Relaxed structures: amorphous Si5Se62S33

A learned potential made each cell by melting and quenching, and DFT then relaxed it at 0 K.

A cell of the glass, with its volume free (33 S, 62 Se and 5 Si atoms), relaxed in r2SCAN+rVV10:
100
Lattice="14.4898 0 0 0 14.4898 0 0 0 14.4898" pbc="T T T"
Se 5.956 3.182 0.171
Se 12.634 9.599 0.158
Se 0.308 1.756 0.466
S 9.103 4.598 0.649
Se 9.079 14.117 0.618
S 12.652 1.604 0.734
Se 6.637 9.719 0.678
Se 3.94 4.124 0.824
Se 5.15 14.468 0.956
Se 10.586 9.189 1.136
S 7.244 4.747 1.297
S 0.689 5.642 1.385
Se 4.537 12.322 1.642
Se 14.251 12.698 1.809
Se 12.083 3.476 1.946
Se 14.078 9.07 1.977
S 9.969 3.242 2.116
Se 13.617 6.861 2.444
Se 10.312 11.031 2.602
Se 3.265 3.054 2.805
Se 3.43 8.142 2.878
S 1.255 11.585 2.957
Se 8.405 7.869 3.054
Se 3.058 12.746 3.451
Se 11.009 0.181 3.866
Se 0.259 0.693 3.905
Se 5.218 7.157 3.972
S 6.683 8.867 4.021
S 4.049 4.362 4.404
S 6.032 3.864 4.645
S 2.116 8.702 4.588
Si 10.791 10.022 4.575
Se 10.101 7.814 4.662
Se 14.442 4.397 4.765
Se 13.019 13.831 4.791
Se 5.137 0.639 5.051
S 12.823 9.899 5.265
Se 0.978 2.327 5.398
S 9.958 1.036 5.559
S 5.893 13.209 5.632
S 11.169 2.788 5.726
Se 3.316 10.114 5.786
Se 9.63 11.481 5.909
Se 6.111 2.461 6.354
S 9.297 5.118 7.028
Se 14.287 5.14 6.968
Se 2.769 13.179 7.101
Se 7.421 9.377 7.216
Se 1.864 6.242 7.266
Si 12.231 9.985 7.313
S 4.853 12.624 7.389
S 10.757 3.626 7.481
S 2.786 0.89 7.63
Se 3.594 4.693 7.615
Se 5.711 7.78 7.552
Se 11.206 11.982 7.716
S 11.036 8.274 7.838
Se 3.758 9.032 7.842
Se 13.828 1.281 8.215
S 7.746 4.949 8.306
S 13.874 9.664 8.636
Se 8.132 14.282 8.589
Se 6.022 0.633 9.017
Se 1.505 1.292 9.337
S 8.219 9.785 9.252
Si 12.472 8.201 9.388
S 4.323 5.074 9.698
Se 13.24 12.727 9.739
S 12.592 0.412 9.753
S 8.224 6.287 9.85
Se 13.506 6.26 9.897
S 7.156 11.311 10.115
S 8.401 12.901 10.331
Se 6.494 2.375 10.66
S 10.553 4.255 10.841
Se 4.347 3.23 10.911
Se 5.663 8.058 11.186
Se 11.515 8.686 11.421
Se 2.884 12.331 11.435
S 3.621 8.75 11.572
Se 8.647 5.16 11.674
Se 4.435 14.043 11.784
Se 12.444 12.269 11.896
Se 9.807 0.971 11.957
Si 13.089 7.151 11.966
Se 11.208 2.845 12.344
Se 1.511 4.574 12.609
Se 0.522 2.432 12.701
Se 0.552 7.932 12.89
Se 3.558 10.536 12.861
Se 6.077 6.812 13.147
S 13.763 13.612 13.063
S 12.544 5.702 13.437
S 8.322 1.031 13.564
Se 6.875 11.432 13.59
Se 3.691 0.665 13.732
Si 0.136 5.904 13.85
Se 9.097 12.144 13.861
S 7.621 8.027 14.147
Se 0.793 12.453 14.116

A cell of the glass, with its volume free (33 S, 62 Se and 5 Si atoms), relaxed in r2SCAN+rVV10:
100
Lattice="14.4895 0 0 0 14.4895 0 0 0 14.4895" pbc="T T T"
Se 7.793 7.42 0.202
Se 4.967 9.997 0.409
S 3.004 1.358 0.47
S 13.344 12.276 0.473
S 8.881 2.472 0.783
Se 13.138 6.382 0.855
Se 1.557 4.226 1.151
Se 4.589 7.664 1.155
Se 6.449 0.236 1.42
Se 0.858 6.464 1.576
Se 2.431 12.839 1.702
Se 1.22 9.698 1.767
Si 0.406 11.829 1.869
S 1.921 0.514 1.974
S 9.836 9.605 2.118
Se 8.24 11.295 2.067
S 8.049 6.605 2.234
Se 6.639 4.884 2.287
Si 12.223 12.221 2.301
Se 10.711 13.905 2.251
Si 7.937 3.009 2.622
S 11.15 3.936 2.637
S 2.717 3.818 2.964
S 6.282 1.716 3.136
S 11.464 10.353 3.077
Se 3.736 7.496 3.315
S 4.755 11.35 3.505
Se 9.086 12.776 3.581
S 13.868 12.311 3.685
Se 12.333 5.11 3.991
Se 9.58 2.956 4.199
S 11.12 7.003 4.487
Se 2.604 11.409 4.455
Se 1.362 3.7 4.695
Se 5.462 7.413 4.892
S 5.816 10.583 4.986
S 9.351 6.403 5.19
Se 6.013 5.1 5.371
S 14.431 7.083 5.546
Se 1.757 5.858 5.659
Se 7.671 1.838 5.867
S 8.896 10.189 6.031
S 11.828 14.486 5.965
S 2.888 10.261 6.319
S 10.87 10.11 6.453
Se 5.935 12.206 6.549
Se 13.797 0.698 6.589
S 7.762 8.723 6.959
S 2.669 13.773 6.976
Se 13.645 3.037 7.16
Se 9.646 5.349 7.219
Si 3.757 11.956 7.275
Se 13.34 6.51 7.427
Se 10.535 13.633 7.545
S 5.937 5.253 7.565
Se 8.587 2.334 7.922
S 5.651 0.43 8.2
Se 3.916 4.713 8.246
Se 11.289 11.482 8.157
Se 2.862 6.811 8.473
Se 13.025 8.393 8.718
Se 6.762 9.571 8.725
Se 10.102 6.856 8.833
Se 0.749 3.3 8.855
Se 7.604 0.459 9.127
Se 14.183 12.639 9.076
Si 2.79 13.779 9.104
S 3.651 11.847 9.41
Se 0.706 8.976 9.643
Se 4.111 1.067 9.739
S 0.952 14.177 10.076
Se 3.824 7.754 10.382
Se 6.435 4.107 10.543
Se 7.477 8.1 10.503
Se 14.094 4.125 10.719
Se 14.33 10.875 10.656
Se 10.156 4.07 10.893
Se 9.528 12.939 11.079
S 12.052 1.286 11.332
Se 10.678 9.634 11.364
S 11.288 11.72 11.598
Se 8.261 4.811 11.948
Se 5.61 13.718 11.977
S 10.404 2.118 12.102
Se 4.831 3.507 12.113
Se 2.684 6.642 12.125
Se 7.276 9.787 12.113
Se 13.796 2.365 12.225
Se 3.518 13.034 12.747
S 5.08 9.764 12.75
Se 2.245 0.53 13.061
Se 13.466 7.025 13.095
Se 8.727 13.842 13.082
Se 4.412 5.543 13.224
S 13.757 9.199 13.307
S 6.904 12.737 13.587
Se 10.444 9.451 13.798
S 9.909 7.337 13.923
Se 1.33 9.663 13.888
Se 6.927 1.918 14.347

A cell of the glass, with its volume free (33 S, 62 Se and 5 Si atoms), relaxed in r2SCAN+rVV10:
100
Lattice="14.4995 0 0 0 14.4995 0 0 0 14.4995" pbc="T T T"
Se 12.05 10.468 0.125
S 3.363 5.977 0.372
S 6.491 4.146 0.559
Se 6.951 2.022 0.841
Se 3.223 13.134 0.846
Se 1.463 5.096 0.932
Se 13.24 2.388 1.036
Se 7.843 9.052 1.303
Se 4.336 9.468 1.258
Se 13.9 13.671 1.26
Se 7.741 12.765 1.372
Se 12.076 4.397 1.502
Se 5.865 7.75 1.528
Se 11.46 13.514 1.644
Se 9.891 3.585 1.707
Se 10.804 9.873 2.051
Se 3.215 1.968 2.254
Se 1.352 10.648 2.434
Si 7.226 10.87 2.58
Se 3.977 14.309 2.748
Se 0.076 8.837 3.139
Se 0.423 12.748 3.107
Se 5.025 10.668 3.184
Se 1.094 2.098 3.29
S 9.693 2.243 3.47
S 11.894 10.836 3.681
S 11.271 12.821 3.668
Se 6.151 2.827 4.03
Se 3.988 6.991 4.306
Se 11.698 7.214 4.271
S 8.311 11.231 4.406
Se 8.332 3.23 4.891
S 9.593 6.928 4.899
Se 1.865 6.318 5.011
Se 6.588 13.817 5.235
Se 1.347 3.156 5.327
Se 12.827 5.465 5.29
Se 0.778 8.392 5.341
Se 5.215 1.198 5.463
S 7.574 9.681 5.601
Se 2.582 12.33 6.077
S 6.621 5.978 6.153
S 5.09 7.304 6.206
S 13.867 11.033 6.324
Se 9.237 8.541 6.401
Se 3.703 10.324 6.526
Se 1.132 1.072 6.593
S 11.905 13.78 6.726
Se 8.232 14.316 6.862
Se 11.914 2.616 7.134
Se 6.06 4.126 7.199
S 13.111 6.239 7.415
Se 10.713 12.117 7.358
Se 0.748 12.395 7.489
Se 12.486 10.462 7.862
S 10.102 3.489 8.051
Se 0.012 4.759 8.173
Se 5.066 11.046 8.308
Se 12.315 0.709 8.431
Se 4.048 1.276 8.642
Se 1.666 1.747 8.717
Se 2.07 5.957 8.671
S 7.27 13.91 8.793
S 7.046 4.795 9.134
S 10.877 4.591 9.624
S 5.512 7.87 9.678
Se 7.965 12.003 9.653
Si 4.345 9.604 9.941
Se 2.067 9.386 9.991
Se 7.49 2.967 10.196
S 2.324 13.035 10.451
Se 9.857 8.252 10.602
S 2.41 5.321 10.722
S 9.772 12.805 10.745
Se 4.646 0.861 10.836
Se 13.459 2.829 10.871
Se 12.051 7.521 11.021
S 11.25 3.385 11.194
Se 13.174 13.44 11.26
Si 2.574 11.116 11.389
S 5.657 2.728 11.454
Se 8.723 6.361 11.519
Se 5.272 6.771 11.622
S 4.622 10.658 11.787
S 0.95 6.214 11.976
Si 0.85 13.322 11.955
Si 13.521 0.992 12.226
S 7.917 0.416 12.337
S 9.167 13.212 12.618
S 7.136 7.349 12.667
S 1.045 0.755 12.87
Se 1.202 11.42 13.179
Se 0.458 4.532 13.279
Se 12.144 7.118 13.324
S 8.522 1.764 13.729
Se 4.645 4.494 13.82
Se 11.956 1.256 13.873
S 4.934 13.541 13.972
S 13.329 8.725 14.233
S 6.367 12.155 14.182

A cell of the glass, with its volume free (33 S, 62 Se and 5 Si atoms), relaxed in r2SCAN+rVV10:
100
Lattice="14.3738 0 0 0 14.3738 0 0 0 14.3738" pbc="T T T"
Se 5.793 8.013 0.004
S 7.533 12.829 0.12
Se 12.61 13.109 0.468
S 9.622 10.107 0.575
Si 3.26 4.367 0.712
Se 7.57 10.733 0.927
Se 3.56 12.94 0.925
S 10.692 13.72 1.144
Se 1.275 12.889 1.195
Se 8.395 5.446 1.349
Se 2.913 2.199 1.379
Se 4.365 10.782 1.483
Se 12.837 10.849 1.603
S 6.794 14.003 1.647
Se 9.971 2.616 2.1
Se 11.841 5.183 2.43
S 12.677 7.254 2.373
Se 3.432 5.773 2.488
Se 1.56 8.776 2.454
Se 10.768 10.656 2.462
Se 1.139 6.482 2.564
Se 11.045 0.694 2.923
S 13.503 3.762 2.854
Se 4.726 2.387 2.992
Se 8.902 6.814 3.154
Se 0.906 14.118 3.287
S 8.221 2.83 3.434
Se 7.89 13.446 3.469
Se 6.767 7.788 3.647
Se 6.79 11.488 4.148
S 12.294 8.135 4.196
S 4.605 0.742 4.405
Se 13.476 13.32 4.423
S 1.242 9.529 4.523
Se 13.357 2.868 4.862
Se 9.016 3.528 5.373
Se 5.287 4.918 5.602
S 1.013 3.222 5.689
Se 13.452 7.038 5.713
S 2.896 9.217 5.668
S 5.32 12.184 5.687
Se 6.246 7.128 5.779
Se 9.608 10.672 5.939
S 14.28 12.028 6.182
S 3.967 1.393 6.267
Se 10.857 0.472 6.487
S 11.899 5.633 6.5
Se 8.799 1.568 6.65
Se 2.089 0.362 6.844
Se 2.584 7.317 6.829
Se 11.628 10.002 6.929
S 6.49 13.205 6.976
Se 6.386 4.006 7.437
S 0.832 4.329 7.39
Se 10.302 6.73 7.433
S 12.733 11.899 7.427
Se 7.981 9.965 7.467
Se 2.872 12.727 7.795
Se 11.797 0.759 8.647
Se 7.103 11.844 8.612
S 12.337 2.862 8.886
Si 2.036 8.114 8.915
Se 0.178 3.006 9.052
S 0.085 8.92 9.23
Se 4.988 4.558 9.275
Se 3.752 9.551 9.357
Se 11.225 7.532 9.576
S 7.78 6.638 9.701
Se 3.912 2.575 9.894
S 12.668 5.913 9.933
Se 10.391 11.752 10.041
Se 3.361 13.353 10.007
S 1.89 6.367 10.157
S 8.586 0.928 10.367
Si 14.299 7.181 10.465
Se 6.806 8.328 10.678
Se 6.625 0.093 10.769
Se 7.89 4.943 11.123
S 1.926 12.17 11.222
S 8.616 11.375 11.301
Si 3.255 10.502 11.4
Se 5.209 1.774 11.675
Se 11.746 12.337 11.908
Se 8.539 9.304 11.995
Se 13.379 10.732 12.021
Se 13.28 1.413 12.061
S 5.144 11.052 12.243
Se 9.559 0.655 12.42
S 9.718 5.322 12.352
Se 11.124 2.35 12.472
S 14.106 7.533 12.588
Se 12.227 8.666 12.583
S 2.566 9.19 12.947
Se 4.948 6.273 12.972
S 1.96 4.801 13.438
Si 4.432 9.76 13.808
Se 9.317 6.792 13.902
Se 14.215 1.878 14.149
Se 14.32 4.221 14.147
S 5.202 4.437 14.16

A cell of the glass, with its volume free (33 S, 62 Se and 5 Si atoms), relaxed in r2SCAN+rVV10:
100
Lattice="14.4901 0 0 0 14.4901 0 0 0 14.4901" pbc="T T T"
Se 6.137 7.805 0.005
Se 12.283 13.331 0.245
S 13.734 6.197 0.577
Se 10.401 10.046 0.63
S 3 5.781 0.852
S 10.473 7.848 0.89
S 10.139 4.516 1.044
Se 8.801 1.327 1.06
Se 2.077 10.485 1.079
Se 8.156 3.599 1.153
Se 7.716 12.424 1.267
Se 1.214 1.849 1.477
Se 5.316 12.418 1.614
Se 4.729 4.666 1.678
Se 13.892 13.139 1.935
S 3.504 9.115 2.022
Se 10.99 1.493 2.121
Se 6.992 8.55 2.052
Se 3.364 1.449 2.357
Se 2.412 7.229 2.427
Se 10.844 11.031 2.724
Se 14.197 0.772 2.919
Se 10.914 3.674 2.945
Se 7.998 6.59 2.955
S 3.894 3.392 3.261
Se 13.116 8.001 3.278
S 5.517 11.746 3.673
Se 6.988 0.477 3.808
Se 9.166 10.01 4.038
Se 11.449 6.921 4.561
S 1.559 9.063 4.822
Se 13.924 9.602 4.763
Se 5.363 13.608 4.907
S 5.301 6.397 5.075
S 7.339 6.63 5.055
Se 1.653 13.138 5.133
Se 10.599 0.117 5.221
Se 8.592 1.359 5.24
S 4.641 8.346 5.262
Se 10.507 8.825 5.55
S 1.975 5.723 6.029
S 14.153 13.254 6.11
Se 13.196 3.706 6.166
Se 2.887 11.464 6.22
Se 0.462 2.198 6.268
Si 1.871 7.694 6.498
S 10.014 11.764 7.087
S 3.841 8.493 7.167
Se 7.805 11.616 7.179
S 10.583 13.71 7.254
Se 3.723 1.97 7.474
Se 14.393 0.356 7.623
Se 5.928 1.403 7.897
S 13.793 5.008 7.881
Se 4.169 12.537 7.9
S 10.955 6.781 8.083
Se 0.3 7.933 8.151
Se 4.015 5.569 8.252
Se 12.661 10.869 8.377
Se 0.401 10.252 8.627
Se 6.319 5.243 8.967
Se 3.058 3.516 9.1
Se 12.059 5.113 9.188
Se 10.053 8.279 9.377
S 7.499 11.455 9.354
S 8.721 2.812 9.715
Se 3.46 11.444 9.848
Se 5.685 0.021 9.892
S 10.346 1.706 10.117
Se 7.769 13.503 10.121
Se 3.143 7.04 10.185
Se 11.658 9.779 10.223
Se 9.092 4.958 10.251
Se 1.489 12.572 10.484
S 13.462 2.29 10.68
S 2.217 0.06 11.108
Si 5.99 5.594 11.227
Se 5.153 7.749 11.171
Se 5.268 2.513 11.445
S 0.765 2.885 11.542
Se 0.482 5.071 11.775
S 14.336 8.464 11.906
S 7.912 5.263 12.114
S 4.557 4.471 12.317
Se 10.301 1.483 12.374
Si 12.585 1.693 12.556
S 11.592 6.031 12.638
Se 6.689 10.739 12.705
Se 1.817 8.167 12.84
Se 13.54 14.118 12.886
S 7.559 8.73 13.055
S 4.953 14.137 13.156
S 5.892 1.45 13.335
Se 2.594 10.344 13.278
Se 2.756 14.466 13.259
Si 13.313 4.986 13.367
Se 12.995 9.396 13.451
S 7.964 12.312 13.591
S 13.066 3.022 14.165
Si 12.181 7.387 14.184

A cell of the glass, with its volume free (33 S, 62 Se and 5 Si atoms), relaxed in r2SCAN+rVV10:
100
Lattice="14.3611 0 0 0 14.3611 0 0 0 14.3611" pbc="T T T"
Se 3.135 10.983 0.148
Se 7.65 0.947 0.638
Se 13.42 13.924 0.551
Se 10.149 8.12 0.832
Se 9.983 0.371 0.862
S 8.405 4.53 1.149
Se 1.144 0.491 1.331
Se 3.554 5.777 1.453
S 8.468 9.361 1.566
Se 12.559 10.295 1.561
S 0.193 11.143 1.746
Se 12.235 3.116 1.814
S 13.879 6.417 1.91
S 5.003 4.188 1.978
Se 14.283 4.237 2.007
Se 1.574 9.429 2.074
Se 7.931 2.569 2.232
Se 4.566 7.722 2.29
S 9.238 11.078 2.359
Se 7.793 5.768 2.856
S 4.064 3.055 3.436
S 13.072 7.093 3.674
Se 9.826 6.493 3.765
Se 12.029 2.085 3.914
S 8.049 14.012 4.098
S 1.414 9.332 4.34
S 9.81 10.677 4.27
Se 12.057 10.347 4.456
Se 5.31 11.448 4.511
Se 4.177 7.823 4.616
Se 5.937 13.7 4.734
Se 2.817 0.411 4.947
Se 10.084 2.975 4.941
Si 0.428 7.498 4.888
Se 0.745 13.353 4.871
Se 1.782 5.664 5.053
S 4.445 3.785 5.284
Se 14.359 4.166 5.345
Se 7.544 8.757 5.439
Se 12.511 12.334 5.496
Se 6.094 6.861 5.569
Se 10.355 5.144 5.676
Se 6.442 2.776 5.788
Se 9.349 13.631 5.879
Se 6.285 10.449 6.44
Se 14.008 8.245 6.917
Si 0.539 14.264 6.949
Se 12.839 0.908 6.998
S 2.24 1.184 6.965
S 8.58 0.68 7.36
Se 7.299 4.109 7.459
Se 10.646 8.153 7.564
S 10.148 10.381 7.583
Se 13.744 4.513 7.715
S 2.265 11.898 7.724
Se 4.343 8.151 7.954
Se 6.822 13.854 8.102
Se 11.974 11.417 8.157
Se 0.495 6.432 8.257
Se 8.728 7.284 8.498
S 0.578 12.822 8.546
Se 3.751 6.05 8.742
Se 3.955 12.668 8.795
Se 12.099 0.348 9.199
S 7.072 2.924 9.338
S 3.17 9.287 9.573
S 10.482 3.347 9.742
S 12.201 2.39 10.106
S 13.243 8.923 10.234
S 3.644 2.836 10.301
S 5.442 5.925 10.257
Se 4.345 10.838 10.436
Se 7.022 13.762 10.425
Si 5.532 3.822 10.5
S 9.655 7.294 10.601
Se 12.15 10.861 10.673
Se 8.81 12.233 10.742
S 0.597 8.969 11.252
S 9.313 3.162 11.549
Se 12.736 5.651 11.456
Se 10.471 13.553 11.693
Se 6.957 8.89 11.843
Se 0.303 4.58 11.945
Se 0.561 0.319 11.987
Se 8.166 6.782 12.061
Si 4.101 2.341 12.336
S 5.982 3.305 12.538
Se 4.02 0.098 12.809
Se 4.948 8.429 12.868
S 10.664 3.197 13.025
S 1.532 6.234 13.09
Se 10.668 9.014 13.085
S 13.155 0.909 13.211
Se 0.235 7.939 13.265
Se 11.329 5.288 13.352
Se 12.547 10.428 13.41
Si 2.033 0.934 13.625
S 2.61 2.999 13.713
Se 10.364 12.842 13.991
S 5.064 10.186 14.325
